Relaxed structures from a DFT study of EtCOOH adsorbed on hydroxylated anatase TiO2(001), with 4.7 terminal OH per nm²

They can include metastable forms and reference structures, such as a clean host or a free molecule. Learned potentials proposed many of the starting structures, and made any amorphous part.

A slab (C3H18O80Ti36), relaxed in r2SCAN+rVV10 with the first 63 atoms held:
137
Lattice="11.3252 0 0 0 11.3252 0 0 0 33" pbc="T T F"
H 8.209 0.358 5
H 1.219 0.565 5.51
H 5.074 3.08 5.616
O 7.602 0.597 5.709
H 11.316 2.146 5.725
O 0.296 0.587 5.818
O 3.492 0.589 5.821
H 3.692 1.567 5.768
H 7.426 2.144 5.76
O 11.254 3.138 5.788
O 4.137 3.077 5.883
O 7.269 3.125 5.881
O 0.017 5.879 6.621
O 3.733 5.895 6.627
O 7.56 5.909 6.598
O 11.28 9.149 6.622
O 3.805 9.166 6.598
O 7.571 9.197 6.658
Ti 11.31 4.165 7.205
Ti 3.755 10.856 7.22
Ti 7.536 10.867 7.233
Ti 3.772 4.221 7.28
Ti 7.527 4.213 7.252
Ti 11.322 10.812 7.269
Ti -0.001 7.499 7.414
Ti 3.772 7.538 7.405
Ti 7.549 7.511 7.417
O 9.453 11.131 7.65
O 5.666 11.151 7.643
O 1.909 3.917 7.657
O 9.411 4.004 7.693
O 5.644 4.198 7.778
O 5.663 7.532 7.775
O 9.434 7.519 7.785
O 1.884 7.566 7.78
O 1.871 10.9 7.752
O 3.765 3.738 9.233
O 7.541 3.722 9.218
O 11.323 3.737 9.187
O 7.551 11.246 9.197
O 11.315 11.25 9.237
O 3.781 11.277 9.204
O 3.774 7.502 9.328
O 7.546 7.479 9.333
O 11.324 7.494 9.337
Ti 1.874 3.714 9.639
Ti 9.431 3.734 9.633
Ti 5.655 11.305 9.639
Ti 9.438 11.298 9.65
Ti 5.659 3.75 9.663
Ti 1.887 7.501 9.727
Ti 5.658 7.518 9.728
Ti 9.437 7.51 9.728
Ti 1.89 11.271 9.658
O 1.877 1.839 10.058
O 5.665 1.846 10.059
O 9.434 1.844 10.06
O 1.883 5.615 10.093
O 5.657 5.631 10.125
O 9.435 5.617 10.103
O 1.894 9.389 10.119
O 5.66 9.404 10.093
O 9.427 9.398 10.096
O 1.886 11.277 11.646
O 5.631 11.298 11.62
O 9.461 11.299 11.629
O 1.867 3.725 11.676
O 5.595 3.721 11.668
O 9.491 3.721 11.652
O 1.889 7.514 11.677
O 5.706 7.52 11.714
O 9.374 7.51 11.707
Ti 1.897 9.405 12.045
Ti 9.38 9.411 12.047
Ti 1.882 1.85 12.073
Ti 5.593 1.839 12.066
Ti 9.483 1.862 12.05
Ti 1.865 5.614 12.104
Ti 5.663 5.581 12.116
Ti 9.41 5.587 12.122
Ti 5.72 9.412 12.057
O 7.56 1.838 12.433
O 3.794 9.408 12.448
O 11.314 9.376 12.43
O 0.004 1.768 12.491
O 3.741 1.794 12.492
O 7.528 5.514 12.506
O 3.768 5.675 12.522
O 11.312 5.661 12.527
O 7.551 9.53 12.464
O 1.868 1.682 14.041
O 5.627 1.741 14
O 1.877 5.933 14.025
O 1.888 9.399 14.006
O 5.692 9.516 14.032
O 9.42 9.503 14.01
O 9.475 1.864 14.064
O 5.61 5.574 14.143
O 9.438 5.633 14.085
Ti 7.557 1.719 14.311
Ti 3.803 9.432 14.338
Ti 11.323 9.404 14.312
Ti 0 1.443 14.48
Ti 3.762 1.447 14.511
Ti 7.537 5.89 14.524
Ti 3.776 6.062 14.479
Ti 11.305 6.056 14.514
O 7.495 7.595 14.487
Ti 7.57 9.538 14.504
O 7.529 0.034 14.907
O 3.848 7.749 15.065
O 11.232 7.769 15.102
O 0 11.097 15.072
O 3.748 11.084 15.122
O 7.377 3.406 15.204
H 6.465 3.497 15.518
O 0.143 2.469 16.026
O 3.759 2.474 15.955
H 3.675 3.47 16.016
H 0.07 4.068 16.037
O 3.429 5.013 15.978
O 0.163 5.058 15.975
H 2.502 5.091 16.26
O 7.69 5.801 16.437
H 0.96 2.299 16.515
O 7.928 9.233 16.458
H 9.247 0.175 16.838
H 7.948 4.937 16.779
H 8.232 6.834 17.107
C 8.73 8.796 17.32
H 10.662 9.533 17.522
O 8.795 7.577 17.684
C 9.324 11.2 17.882
C 9.691 9.731 17.994
H 8.365 0.077 18.36
H 10.085 0.491 18.359
H 9.804 9.399 19.028

A slab (C3H18O80Ti36), relaxed in r2SCAN+rVV10 with the first 63 atoms held:
137
Lattice="11.3252 0 0 0 11.3252 0 0 0 33" pbc="T T F"
H 8.209 0.358 5
H 1.219 0.565 5.51
H 5.074 3.08 5.616
O 7.602 0.597 5.709
H 11.316 2.146 5.725
O 0.296 0.587 5.818
O 3.492 0.589 5.821
H 3.692 1.567 5.768
H 7.426 2.144 5.76
O 11.254 3.138 5.788
O 4.137 3.077 5.883
O 7.269 3.125 5.881
O 0.017 5.879 6.621
O 3.733 5.895 6.627
O 7.56 5.909 6.598
O 11.28 9.149 6.622
O 3.805 9.166 6.598
O 7.571 9.197 6.658
Ti 11.31 4.165 7.205
Ti 3.755 10.856 7.22
Ti 7.536 10.867 7.233
Ti 3.772 4.221 7.28
Ti 7.527 4.213 7.252
Ti 11.322 10.812 7.269
Ti -0.001 7.499 7.414
Ti 3.772 7.538 7.405
Ti 7.549 7.511 7.417
O 9.453 11.131 7.65
O 5.666 11.151 7.643
O 1.909 3.917 7.657
O 9.411 4.004 7.693
O 5.644 4.198 7.778
O 5.663 7.532 7.775
O 9.434 7.519 7.785
O 1.884 7.566 7.78
O 1.871 10.9 7.752
O 3.765 3.738 9.233
O 7.541 3.722 9.218
O 11.323 3.737 9.187
O 7.551 11.246 9.197
O 11.315 11.25 9.237
O 3.781 11.277 9.204
O 3.774 7.502 9.328
O 7.546 7.479 9.333
O 11.324 7.494 9.337
Ti 1.874 3.714 9.639
Ti 9.431 3.734 9.633
Ti 5.655 11.305 9.639
Ti 9.438 11.298 9.65
Ti 5.659 3.75 9.663
Ti 1.887 7.501 9.727
Ti 5.658 7.518 9.728
Ti 9.437 7.51 9.728
Ti 1.89 11.271 9.658
O 1.877 1.839 10.058
O 5.665 1.846 10.059
O 9.434 1.844 10.06
O 1.883 5.615 10.093
O 5.657 5.631 10.125
O 9.435 5.617 10.103
O 1.894 9.389 10.119
O 5.66 9.404 10.093
O 9.427 9.398 10.096
O 5.651 11.288 11.608
O 9.432 11.295 11.635
O 1.869 3.72 11.673
O 5.66 3.725 11.695
O 9.442 3.727 11.679
O 1.891 7.505 11.689
O 5.663 7.522 11.691
O 9.435 7.512 11.684
O 1.884 11.293 11.651
Ti 1.887 9.408 12.038
Ti 5.661 9.412 12.029
Ti 9.432 9.415 12.028
Ti 5.649 1.834 12.082
Ti 1.874 1.851 12.11
Ti 9.425 1.865 12.092
Ti 1.89 5.596 12.112
Ti 5.676 5.596 12.119
Ti 9.439 5.604 12.119
O 3.774 9.426 12.432
O 7.547 9.411 12.427
O 11.322 9.403 12.425
O 3.758 1.846 12.538
O 7.543 1.823 12.507
O 11.307 1.817 12.543
O 3.779 5.626 12.534
O 0.009 5.621 12.552
O 7.555 5.613 12.559
O 5.661 1.447 13.982
O 1.883 9.43 13.986
O 5.659 9.443 13.984
O 9.439 9.411 13.978
O 1.873 1.652 14.08
O 9.4 1.674 14.074
O 1.903 5.867 14.069
O 5.657 5.858 14.073
O 9.456 5.889 14.055
Ti 3.773 9.438 14.349
Ti 11.322 9.41 14.34
Ti 7.548 9.397 14.35
Ti 3.773 1.412 14.509
Ti 7.535 1.38 14.477
Ti 11.304 1.416 14.518
Ti 0.004 6.085 14.52
Ti 3.794 6.107 14.491
Ti 7.564 6.068 14.548
O 0.024 7.773 15.132
O 3.761 7.778 15.115
O 7.543 7.779 15.146
O 7.577 11.045 15.139
O 11.317 11.065 15.123
O 3.742 11.057 15.166
O 4.024 2.496 15.899
O 7.195 2.501 15.899
O 11.221 2.511 15.948
H 3.961 3.498 15.924
H 11.123 4.053 15.911
H 7.542 4.051 16.026
O 0.002 5.035 15.989
O 3.806 5.032 15.976
O 7.603 5.043 15.968
H 6.258 2.493 16.163
H 3.142 5.188 16.675
H 0.414 2.462 16.801
H 1.041 4.876 17.231
O 1.833 4.835 17.852
O 1.329 2.655 18.107
C 2.05 3.608 18.339
H 3.883 1.539 18.675
H 4.077 4.058 18.673
C 3.273 3.538 19.202
C 3.664 2.119 19.571
H 2.859 1.617 20.106
H 3.07 4.151 20.087
H 4.551 2.126 20.204

A slab (C3H18O80Ti36), relaxed in r2SCAN+rVV10 with the first 63 atoms held:
137
Lattice="11.3252 0 0 0 11.3252 0 0 0 33" pbc="T T F"
H 8.209 0.358 5
H 1.219 0.565 5.51
H 5.074 3.08 5.616
O 7.602 0.597 5.709
H 11.316 2.146 5.725
O 0.296 0.587 5.818
O 3.492 0.589 5.821
H 3.692 1.567 5.768
H 7.426 2.144 5.76
O 11.254 3.138 5.788
O 4.137 3.077 5.883
O 7.269 3.125 5.881
O 0.017 5.879 6.621
O 3.733 5.895 6.627
O 7.56 5.909 6.598
O 11.28 9.149 6.622
O 3.805 9.166 6.598
O 7.571 9.197 6.658
Ti 11.31 4.165 7.205
Ti 3.755 10.856 7.22
Ti 7.536 10.867 7.233
Ti 3.772 4.221 7.28
Ti 7.527 4.213 7.252
Ti 11.322 10.812 7.269
Ti -0.001 7.499 7.414
Ti 3.772 7.538 7.405
Ti 7.549 7.511 7.417
O 9.453 11.131 7.65
O 5.666 11.151 7.643
O 1.909 3.917 7.657
O 9.411 4.004 7.693
O 5.644 4.198 7.778
O 5.663 7.532 7.775
O 9.434 7.519 7.785
O 1.884 7.566 7.78
O 1.871 10.9 7.752
O 3.765 3.738 9.233
O 7.541 3.722 9.218
O 11.323 3.737 9.187
O 7.551 11.246 9.197
O 11.315 11.25 9.237
O 3.781 11.277 9.204
O 3.774 7.502 9.328
O 7.546 7.479 9.333
O 11.324 7.494 9.337
Ti 1.874 3.714 9.639
Ti 9.431 3.734 9.633
Ti 5.655 11.305 9.639
Ti 9.438 11.298 9.65
Ti 5.659 3.75 9.663
Ti 1.887 7.501 9.727
Ti 5.658 7.518 9.728
Ti 9.437 7.51 9.728
Ti 1.89 11.271 9.658
O 1.877 1.839 10.058
O 5.665 1.846 10.059
O 9.434 1.844 10.06
O 1.883 5.615 10.093
O 5.657 5.631 10.125
O 9.435 5.617 10.103
O 1.894 9.389 10.119
O 5.66 9.404 10.093
O 9.427 9.398 10.096
O 5.637 11.283 11.608
O 1.904 3.723 11.662
O 5.66 3.721 11.695
O 9.373 3.727 11.658
O 1.877 7.51 11.668
O 5.659 7.521 11.699
O 9.451 7.504 11.69
O 1.862 11.294 11.663
O 9.475 11.293 11.65
Ti 1.866 9.413 12.047
Ti 5.676 9.411 12.036
Ti 5.642 1.827 12.078
Ti 1.878 1.865 12.098
Ti 9.414 1.872 12.081
Ti 1.883 5.612 12.084
Ti 5.659 5.591 12.118
Ti 9.407 5.596 12.11
Ti 9.493 9.411 12.058
O 3.775 9.412 12.441
O 7.574 9.417 12.428
O 3.754 1.821 12.529
O 7.535 1.769 12.48
O 11.304 1.88 12.507
O 11.312 5.545 12.506
O 3.773 5.63 12.523
O 0.02 9.367 12.501
O 7.522 5.643 12.563
O 5.66 1.486 13.988
O 1.885 6.024 13.976
O 9.469 9.339 14.008
O 1.89 9.38 14.006
O 5.679 9.466 13.987
O 1.868 1.769 14.091
O 9.38 1.873 14.072
O 5.618 5.772 14.118
O 9.429 5.767 14.06
Ti 3.803 9.427 14.345
Ti 7.595 9.393 14.331
Ti 3.774 1.431 14.511
Ti 7.542 1.41 14.459
Ti 11.297 1.545 14.467
Ti 11.309 5.98 14.452
Ti 3.759 6.098 14.478
Ti 0.062 9.389 14.492
Ti 7.538 6.039 14.561
O 11.128 11.197 14.844
O 11.224 7.651 15.126
O 3.802 7.778 15.132
O 7.525 7.754 15.118
O 3.724 11.066 15.14
O 7.642 11.069 15.089
O 4.039 2.476 15.927
O 7.2 2.491 15.921
O 0.278 4.952 15.871
O 3.394 4.967 15.89
H 3.838 3.454 15.986
O 7.584 5.049 16.013
O 11.248 2.453 16.104
H 0.107 3.979 16.058
H 7.524 4.057 16.058
H 2.447 4.947 16.122
H 6.263 2.481 16.184
O 0.927 9.681 16.489
H 0.524 7.451 16.669
H 10.605 2.186 16.768
C 1.363 8.946 17.382
H 2.742 0.043 17.544
O 1.072 7.673 17.47
H 3.256 8.996 18.23
C 2.282 9.456 18.444
C 2.384 10.97 18.492
H 1.414 0.096 18.7
H 3.077 11.274 19.276
H 1.962 9.021 19.394

A slab (C3H18O80Ti36), relaxed in r2SCAN+rVV10 with the first 63 atoms held:
137
Lattice="11.3252 0 0 0 11.3252 0 0 0 33" pbc="T T F"
H 8.209 0.358 5
H 1.219 0.565 5.51
H 5.074 3.08 5.616
O 7.602 0.597 5.709
H 11.316 2.146 5.725
O 0.296 0.587 5.818
O 3.492 0.589 5.821
H 3.692 1.567 5.768
H 7.426 2.144 5.76
O 11.254 3.138 5.788
O 4.137 3.077 5.883
O 7.269 3.125 5.881
O 0.017 5.879 6.621
O 3.733 5.895 6.627
O 7.56 5.909 6.598
O 11.28 9.149 6.622
O 3.805 9.166 6.598
O 7.571 9.197 6.658
Ti 11.31 4.165 7.205
Ti 3.755 10.856 7.22
Ti 7.536 10.867 7.233
Ti 3.772 4.221 7.28
Ti 7.527 4.213 7.252
Ti 11.322 10.812 7.269
Ti -0.001 7.499 7.414
Ti 3.772 7.538 7.405
Ti 7.549 7.511 7.417
O 9.453 11.131 7.65
O 5.666 11.151 7.643
O 1.909 3.917 7.657
O 9.411 4.004 7.693
O 5.644 4.198 7.778
O 5.663 7.532 7.775
O 9.434 7.519 7.785
O 1.884 7.566 7.78
O 1.871 10.9 7.752
O 3.765 3.738 9.233
O 7.541 3.722 9.218
O 11.323 3.737 9.187
O 7.551 11.246 9.197
O 11.315 11.25 9.237
O 3.781 11.277 9.204
O 3.774 7.502 9.328
O 7.546 7.479 9.333
O 11.324 7.494 9.337
Ti 1.874 3.714 9.639
Ti 9.431 3.734 9.633
Ti 5.655 11.305 9.639
Ti 9.438 11.298 9.65
Ti 5.659 3.75 9.663
Ti 1.887 7.501 9.727
Ti 5.658 7.518 9.728
Ti 9.437 7.51 9.728
Ti 1.89 11.271 9.658
O 1.877 1.839 10.058
O 5.665 1.846 10.059
O 9.434 1.844 10.06
O 1.883 5.615 10.093
O 5.657 5.631 10.125
O 9.435 5.617 10.103
O 1.894 9.389 10.119
O 5.66 9.404 10.093
O 9.427 9.398 10.096
O 5.647 11.283 11.596
O 9.429 11.298 11.637
O 1.866 3.724 11.672
O 5.668 3.724 11.694
O 9.433 3.727 11.681
O 1.885 7.512 11.677
O 5.661 7.517 11.698
O 9.428 7.51 11.688
O 1.886 11.296 11.654
Ti 1.882 9.412 12.041
Ti 5.656 9.408 12.032
Ti 9.425 9.415 12.03
Ti 5.653 1.823 12.073
Ti 1.88 1.856 12.106
Ti 9.429 1.863 12.102
Ti 1.883 5.607 12.096
Ti 5.67 5.587 12.124
Ti 9.433 5.599 12.126
O 3.769 9.426 12.437
O 7.541 9.422 12.429
O 11.318 9.417 12.427
O 7.545 1.829 12.513
O 11.311 1.825 12.548
O 3.764 1.859 12.525
O 3.779 5.627 12.529
O 11.323 5.624 12.539
O 7.546 5.626 12.579
O 5.658 1.338 13.943
O 1.894 5.968 14.009
O 1.876 9.399 13.992
O 5.657 9.441 13.985
O 9.431 9.399 13.975
O 1.889 1.665 14.078
O 9.403 1.669 14.09
O 5.636 5.77 14.117
O 9.46 5.839 14.082
Ti 11.314 9.421 14.344
Ti 3.769 9.419 14.356
Ti 7.542 9.389 14.355
Ti 3.788 1.391 14.492
Ti 7.526 1.363 14.472
Ti 11.321 1.434 14.519
Ti 0.014 6.103 14.506
Ti 3.779 6.082 14.487
Ti 7.56 6.039 14.566
O 3.794 7.757 15.114
O 7.534 7.752 15.135
O 11.304 7.778 15.137
O 11.297 11.072 15.119
O 3.724 11.039 15.166
O 7.588 11.028 15.152
O 4.137 2.503 15.84
O 7.068 2.515 15.822
O 11.313 2.557 15.925
H 3.884 3.47 15.939
H 0.258 4.057 15.886
O 3.469 4.968 15.934
H 6.103 2.53 16
H 7.477 4.025 16.005
O 7.602 5.017 16
O 0.246 5.064 15.973
H 2.555 5.004 16.26
H 10.594 2.682 16.633
H 10.597 5.144 17.358
O 9.524 3.049 17.671
O 9.952 5.216 18.11
C 9.273 4.097 18.259
H 7.042 2.482 18.578
H 7.464 4.97 18.8
C 8.14 4.223 19.23
C 7.426 2.912 19.503
H 8.103 2.181 19.947
H 8.536 4.679 20.142
H 6.592 3.069 20.186
